Relaxed crystal structures

Sc3InN2 (P63/mmc), relaxed in r2SCAN:
{"group": "P6_3/mmc", "cell": {"a": 3.236, "c": 20.036}, "sites": [["Sc", "2a", 0, 0, 0], ["Sc", "4f", "1/3", "2/3", 0.1235], ["In", "2b", 0, 0, 0.25], ["N", "4f", "1/3", "2/3", 0.5667]]}

La3InN2 (P63/mmc), relaxed in r2SCAN:
{"group": "P6_3/mmc", "cell": {"a": 3.738, "c": 23.176}, "sites": [["La", "2a", 0, 0, 0], ["La", "4f", "1/3", "2/3", 0.1265], ["In", "2b", 0, 0, 0.25], ["N", "4f", "1/3", "2/3", 0.571]]}

La3InTh2N4 (P63/mmc), relaxed in r2SCAN:
{"group": "P6_3/mmc", "cell": {"a": 3.701, "c": 35.221}, "sites": [["La", "2a", 0, 0, 0], ["N", "4f", "1/3", "2/3", 0.5467], ["Th", "4f", "1/3", "2/3", 0.086], ["N", "4e", 0, 0, 0.1248], ["La", "4f", "1/3", "2/3", 0.6696], ["In", "2c", "1/3", "2/3", 0.25]]}

La5InN4 (P63/mmc), relaxed in r2SCAN:
{"group": "P6_3/mmc", "cell": {"a": 3.713, "c": 35.487}, "sites": [["La", "2a", 0, 0, 0], ["N", "4f", "1/3", "2/3", 0.5448], ["La", "4f", "1/3", "2/3", 0.0849], ["N", "4e", 0, 0, 0.1338], ["La", "4f", "1/3", "2/3", 0.6703], ["In", "2b", 0, 0, 0.25]]}

CsInC4 (P6/mmm), relaxed in r2SCAN:
{"group": "P6/mmm", "cell": {"a": 4.947, "c": 12.192}, "sites": [["Cs", "2e", 0, 0, 0.2365], ["In", "2c", "1/3", "2/3", 0], ["C", "2d", "1/3", "2/3", 0.5], ["C", "6m", 0.1667, 0.3334, 0.5]]}

CsInB2N2 (P63/mmc), relaxed in r2SCAN:
{"group": "P6_3/mmc", "cell": {"a": 5.011, "c": 27.327}, "sites": [["Cs", "4e", 0, 0, 0.1007], ["In", "4f", "1/3", "2/3", 0], ["B", "2c", "1/3", "2/3", 0.25], ["N", "2d", "1/3", "2/3", 0.75], ["N", "6h", 0.1666, 0.3332, 0.25], ["B", "6h", 0.8332, 0.6664, 0.25]]}

KInB2N2 (P63/mmc), relaxed in r2SCAN:
{"group": "P6_3/mmc", "cell": {"a": 5.008, "c": 23.331}, "sites": [["K", "4e", 0, 0, 0.0956], ["In", "4f", "1/3", "2/3", 0.0001], ["B", "2c", "1/3", "2/3", 0.25], ["N", "2d", "1/3", "2/3", 0.75], ["N", "6h", 0.1666, 0.3332, 0.25], ["B", "6h", 0.8331, 0.6662, 0.25]]}

NaInB2N2 (P63/mmc), relaxed in r2SCAN:
{"group": "P6_3/mmc", "cell": {"a": 4.995, "c": 19.379}, "sites": [["Na", "4e", 0, 0, 0.0869], ["In", "4f", "1/3", "2/3", -0.0001], ["B", "2c", "1/3", "2/3", 0.25], ["N", "2d", "1/3", "2/3", 0.75], ["N", "6h", 0.1665, 0.333, 0.25], ["B", "6h", 0.8328, 0.6656, 0.25]]}

KInB2N2 (P-3m1), relaxed in r2SCAN:
{"group": "P-3m1", "cell": {"a": 5.006, "c": 24.036}, "sites": [["K", "2d", "1/3", "2/3", 0.0908], ["K", "2d", "1/3", "2/3", 0.2794], ["In", "2c", 0, 0, 0.1881], ["In", "2d", "1/3", "2/3", 0.8124], ["N", "2d", "1/3", "2/3", 0.427], ["N", "6i", 0.8333, 0.1667, 0.4281], ["B", "2d", "1/3", "2/3", 0.5721], ["B", "6i", 0.1664, 0.8336, 0.4279]]}

KInB2N2 (P31m), relaxed in r2SCAN:
{"group": "P31m", "cell": {"a": 8.705, "c": 11.55}, "sites": [["K", "3c", 0.5708, 0, 0.728], ["K", "3c", 0.4295, 0, 0.3235], ["In", "3c", 0.1986, 0, 0.6323], ["In", "3c", 0.8015, 0, 0.4178], ["B", "3c", 0.166, 0, 0.026], ["B", "3c", 0.6679, 0, 0.0267], ["B", "6d", 0.4997, 0.1665, 0.0253], ["N", "3c", 0.3335, 0, 0.0284], ["N", "3c", 0.8334, 0, 0.0255], ["N", "6d", 0.5, 0.3335, 0.0246]]}
